Relaxed crystal structures

Mg2Co3Si (R-3m), relaxed in PBEsol:
{"group": "R-3m", "cell": {"a": 4.886, "c": 11.11}, "sites": [["Mg", "6c", 0, 0, 0.3762], ["Co", "9d", 0.5, 0, 0.5], ["Si", "3a", 0, 0, 0]]}

Mg2Rh3Si (P63/mmc), relaxed in r2SCAN:
{"group": "P6_3/mmc", "cell": {"a": 5.374, "c": 7.257}, "sites": [["Mg", "4f", "1/3", "2/3", 0.5647], ["Rh", "6h", 0.1694, 0.3388, 0.25], ["Si", "2a", 0, 0, 0]]}

CaMg2Si2 (P4/mmm), relaxed in r2SCAN:
{"group": "P4/mmm", "cell": {"a": 4.276, "c": 5.823}, "sites": [["Ca", "1a", 0, 0, 0], ["Mg", "2e", 0, 0.5, 0.5], ["Si", "2h", 0.5, 0.5, 0.1965]]}
